Relaxed structures: P-3m1 CaZn2As2(0001) on F-43m InP(111)B

4 cells of CaZn2As2(0001) on 4 of InP(111)B, with [2-1-10] along [10-1]; the film is strained by +0.7% and +0.7% in the plane and −0.3% along its normal. The learned potential PET-MAD placed the film on the substrate, for up to three pairs of terminations. DFT then relaxed up to 6 Å on each side of the interface, with the rest of the substrate held and the rest of the film rigid, and the same atoms of each slab alone.

The interface (32 As, 16 Ca, 28 In, 28 P and 32 Zn atoms), relaxed in r2SCAN+rVV10:
136
Lattice="8.3241 0 0 -4.162 7.2089 0 0 0 64" pbc="T T F"
In -2.222 5.916 7.45
In 2.248 5.921 7.449
In 4.173 2.575 7.451
P 0.015 0.289 7.567
P -1.818 3.456 7.566
P 1.844 3.461 7.563
P 0.013 7.205 7.635
In 0.009 0.018 10.154
In -2.058 3.595 10.154
In 2.071 3.595 10.152
In 0.01 7.208 10.245
P 2.083 1.206 11.043
P 6.259 1.204 11.043
P 0.007 4.796 11.043
P 4.169 4.805 11.024
In 2.081 1.202 13.583
In 6.243 1.202 13.583
In 0 4.806 13.583
In 4.162 4.806 13.583
P 0 2.403 14.432
P 4.162 2.403 14.432
P -2.081 6.007 14.432
P 2.081 6.007 14.432
In 0 2.403 16.981
In 4.162 2.403 16.981
In -2.081 6.007 16.981
In 2.081 6.007 16.981
P 0 0 17.831
P 4.162 0 17.831
P -2.081 3.604 17.831
P 2.081 3.604 17.831
In 0 0 20.38
In 4.162 0 20.38
In -2.081 3.604 20.38
In 2.081 3.604 20.38
P 2.081 1.202 21.229
P 6.243 1.202 21.229
P 0 4.806 21.229
P 4.162 4.806 21.229
In 2.081 1.202 23.778
In 6.243 1.202 23.778
In 0 4.806 23.778
In 4.162 4.806 23.778
P -0.004 2.4 24.611
P 4.165 2.401 24.644
P -2.078 6.006 24.63
P 2.081 6.012 24.611
In -0.06 2.379 27.151
In 4.197 2.38 27.2
In -2.071 5.999 27.181
In 2.07 6.068 27.15
P 2.056 3.616 27.871
P -4.152 7.2 28.029
P -2.078 3.61 28.079
P -0.006 7.2 28.078
Zn 8.308 0.004 30.317
In 1.852 3.734 30.333
Zn -1.93 3.697 30.379
Zn -0.012 7.028 30.378
Zn 4.255 2.346 31.221
As 2.068 1.2 31.513
As 6.327 1.151 31.548
As 4.154 4.814 31.514
As -0.132 4.88 31.595
Ca -2.055 3.585 33.486
Ca 2.063 3.613 33.52
Ca -4.149 7.199 33.469
Ca 0.028 7.193 33.486
As 0.01 2.389 35.28
As 4.171 2.396 35.277
As -2.07 6 35.269
As 2.096 6.004 35.28
Zn 2.088 1.196 36.035
Zn 6.25 1.196 36.035
Zn 0.007 4.8 36.035
Zn 4.17 4.8 36.035
Zn 0.008 2.397 37.853
Zn 4.17 2.397 37.853
Zn -2.074 6.002 37.853
Zn 2.089 6.002 37.853
As 2.088 1.196 38.618
As 6.25 1.196 38.618
As 0.007 4.8 38.618
As 4.17 4.8 38.618
Ca -2.074 3.599 40.416
Ca 2.089 3.599 40.416
Ca -4.154 7.203 40.416
Ca 0.008 7.203 40.416
As 0.008 2.397 42.213
As 4.17 2.397 42.213
As -2.074 6.002 42.213
As 2.088 6.002 42.213
Zn 2.088 1.196 42.979
Zn 6.25 1.196 42.979
Zn 0.007 4.8 42.979
Zn 4.17 4.8 42.979
Zn 0.008 2.397 44.797
Zn 4.17 2.397 44.797
Zn -2.074 6.002 44.797
Zn 2.089 6.002 44.797
As 2.088 1.196 45.562
As 6.25 1.196 45.562
As 0.007 4.8 45.562
As 4.17 4.8 45.562
Ca -2.074 3.599 47.359
Ca 2.089 3.599 47.359
Ca -4.154 7.203 47.359
Ca 0.008 7.203 47.359
As 0.008 2.397 49.157
As 4.17 2.397 49.157
As -2.074 6.002 49.157
As 2.088 6.002 49.157
Zn 2.088 1.196 49.922
Zn 6.25 1.196 49.922
Zn 0.007 4.8 49.922
Zn 4.17 4.8 49.922
Zn 0.008 2.397 51.74
Zn 4.17 2.397 51.74
Zn -2.074 6.002 51.74
Zn 2.089 6.002 51.74
As 2.088 1.196 52.498
As 6.25 1.196 52.498
As 0.007 4.8 52.498
As 4.169 4.8 52.498
Ca 0.01 -0.001 54.292
Ca 4.172 -0.001 54.292
Ca -2.071 3.604 54.292
Ca 2.091 3.604 54.292
As 0.004 2.398 56.225
As 4.166 2.398 56.225
As -2.077 6.002 56.225
As 2.085 6.002 56.225
Zn 2.088 1.197 56.59
Zn 6.25 1.197 56.59
Zn 0.007 4.801 56.59
Zn 4.17 4.801 56.59

The strained slab of P-3m1 CaZn2As2(0001) alone (32 As, 16 Ca and 32 Zn atoms), relaxed in r2SCAN+rVV10:
80
Lattice="8.3241 0 0 -4.162 7.2089 0 0 0 40.32" pbc="T T F"
Zn 0 2.402 7.459
Zn 4.161 2.402 7.459
Zn -2.083 6.008 7.46
Zn 2.079 6.008 7.459
As 2.079 1.202 7.814
As 6.241 1.202 7.815
As -0.002 4.806 7.813
As 4.16 4.805 7.815
Ca 4.16 0 9.755
Ca 8.322 0 9.755
Ca 2.08 3.604 9.755
Ca 6.242 3.605 9.755
As 0.001 2.403 11.547
As 4.162 2.403 11.547
As -2.08 6.007 11.547
As 2.082 6.007 11.547
Zn 2.084 1.201 12.307
Zn 6.246 1.201 12.307
Zn 0.003 4.806 12.307
Zn 4.165 4.806 12.307
Zn 0.003 2.402 14.124
Zn 4.166 2.402 14.124
Zn -2.078 6.007 14.124
Zn 2.085 6.007 14.124
As 2.084 1.201 14.89
As 6.246 1.201 14.89
As 0.003 4.806 14.89
As 4.165 4.806 14.89
Ca 0.004 0 16.687
Ca 4.166 0 16.687
Ca -2.078 3.604 16.687
Ca 2.084 3.604 16.687
As 0.003 2.403 18.485
As 4.165 2.403 18.485
As -2.078 6.007 18.485
As 2.084 6.007 18.485
Zn 2.084 1.201 19.25
Zn 6.246 1.201 19.25
Zn 0.003 4.806 19.25
Zn 4.165 4.806 19.25
Zn 0.003 2.402 21.068
Zn 4.166 2.402 21.068
Zn -2.078 6.007 21.068
Zn 2.085 6.007 21.068
As 2.084 1.201 21.833
As 6.246 1.201 21.833
As 0.003 4.806 21.833
As 4.165 4.806 21.833
Ca 0.004 0 23.631
Ca 4.166 0 23.631
Ca -2.078 3.604 23.631
Ca 2.084 3.604 23.631
As 0.003 2.403 25.429
As 4.165 2.403 25.429
As -2.078 6.007 25.429
As 2.084 6.007 25.429
Zn 2.084 1.201 26.194
Zn 6.246 1.201 26.194
Zn 0.003 4.806 26.194
Zn 4.165 4.806 26.194
Zn 0.003 2.402 28.012
Zn 4.166 2.402 28.012
Zn -2.078 6.007 28.012
Zn 2.085 6.007 28.012
As 2.084 1.201 28.77
As 6.246 1.201 28.77
As 0.003 4.806 28.77
As 4.165 4.806 28.77
Ca 0.006 0.005 30.564
Ca 4.168 0.005 30.564
Ca -2.075 3.609 30.564
Ca 2.087 3.609 30.564
As 0 2.403 32.496
As 4.162 2.403 32.496
As -2.081 6.008 32.496
As 2.081 6.008 32.496
Zn 2.084 1.202 32.861
Zn 6.246 1.202 32.861
Zn 0.003 4.807 32.861
Zn 4.165 4.807 32.861

The interface (32 As, 16 Ca, 28 In, 28 P and 32 Zn atoms), relaxed in r2SCAN+rVV10:
136
Lattice="8.3241 0 0 -4.162 7.2089 0 0 0 64" pbc="T T F"
P -2.079 6.01 6.518
In -2.077 3.839 8.087
In -3.952 7.098 8.093
In -0.203 7.091 8.094
P 6.247 1.202 8.676
In 2.088 3.614 8.977
P 2.087 1.191 9.267
P -0.014 4.817 9.267
P 4.189 4.822 9.268
In 6.242 1.203 11.456
In 2.081 1.203 11.793
In 0.002 4.806 11.792
In 4.161 4.806 11.793
P 0 2.403 12.553
P 4.162 2.403 12.553
P -2.081 6.007 12.553
P 2.081 6.007 12.553
In 0 2.403 15.101
In 4.162 2.403 15.101
In -2.081 6.007 15.101
In 2.081 6.007 15.101
P 0 0 15.951
P 4.162 0 15.951
P -2.081 3.604 15.951
P 2.081 3.604 15.951
In 0 0 18.5
In 4.162 0 18.5
In -2.081 3.604 18.5
In 2.081 3.604 18.5
P 2.081 1.202 19.349
P 6.243 1.202 19.349
P 0 4.806 19.349
P 4.162 4.806 19.349
In 2.081 1.202 21.898
In 6.243 1.202 21.898
In 0 4.806 21.898
In 4.162 4.806 21.898
P 0 2.403 22.747
P 4.162 2.403 22.747
P -2.081 6.007 22.747
P 2.081 6.007 22.747
In 0.004 2.404 25.295
In 4.16 2.436 25.317
In -2.1 5.978 25.3
In 2.104 5.972 25.301
P 0.005 7.194 26.087
P 4.164 7.2 26.133
P -2.056 3.595 26.189
P 2.061 3.594 26.198
In 4.166 0.421 28.561
In 4.166 7.045 28.689
In -1.863 3.616 28.783
In 1.817 3.637 28.799
P 2.009 1.157 29.549
P 4.16 4.647 29.492
P 6.329 1.155 29.555
Zn 4.139 4.651 31.824
Zn 2.08 1.052 31.877
Zn 6.206 1.055 31.887
Zn -0.007 4.614 32.024
As 0.006 2.226 32.643
As -2.059 5.827 32.58
As 2.073 5.829 32.591
As 4.168 2.248 32.657
Ca 4.171 7.023 34.34
Ca 2.097 3.43 34.382
Ca 6.249 3.43 34.387
Ca 0.013 7.041 34.373
As 2.089 1.022 36.227
As 6.254 1.023 36.229
As 0.01 4.63 36.23
As 4.172 4.63 36.23
Zn 0.018 2.221 36.968
Zn 4.18 2.221 36.968
Zn -2.063 5.826 36.968
Zn 2.099 5.826 36.968
Zn 2.099 1.02 38.785
Zn 6.261 1.02 38.785
Zn 0.018 4.624 38.785
Zn 4.18 4.624 38.785
As 0.018 2.221 39.551
As 4.18 2.221 39.551
As -2.063 5.826 39.551
As 2.099 5.826 39.551
Ca 2.099 3.423 41.348
Ca 6.261 3.423 41.348
Ca 0.018 7.027 41.348
Ca 4.18 7.027 41.348
As 2.099 1.02 43.146
As 6.261 1.02 43.146
As 0.018 4.624 43.146
As 4.18 4.624 43.146
Zn 0.018 2.221 43.911
Zn 4.18 2.221 43.911
Zn -2.063 5.826 43.911
Zn 2.099 5.826 43.911
Zn 2.099 1.02 45.729
Zn 6.261 1.02 45.729
Zn 0.018 4.624 45.729
Zn 4.18 4.624 45.729
As 0.018 2.221 46.494
As 4.18 2.221 46.494
As -2.063 5.826 46.494
As 2.099 5.826 46.494
Ca 2.099 3.423 48.292
Ca 6.261 3.423 48.292
Ca 0.018 7.027 48.292
Ca 4.18 7.027 48.292
As 2.099 1.02 50.089
As 6.261 1.02 50.089
As 0.018 4.624 50.089
As 4.18 4.624 50.089
Zn 0.018 2.221 50.855
Zn 4.18 2.221 50.855
Zn -2.063 5.826 50.855
Zn 2.099 5.826 50.855
Zn 2.099 1.02 52.672
Zn 6.261 1.02 52.672
Zn 0.018 4.624 52.672
Zn 4.18 4.624 52.672
As 0.018 2.221 53.431
As 4.18 2.221 53.431
As -2.063 5.826 53.431
As 2.099 5.826 53.431
Ca 2.096 3.428 55.224
Ca 6.258 3.428 55.224
Ca 0.015 7.032 55.224
Ca 4.177 7.032 55.224
As 2.097 1.018 57.157
As 6.259 1.018 57.157
As 0.016 4.622 57.157
As 4.178 4.622 57.157
Zn 0.017 2.222 57.522
Zn 4.179 2.222 57.522
Zn -2.064 5.826 57.522
Zn 2.098 5.826 57.522
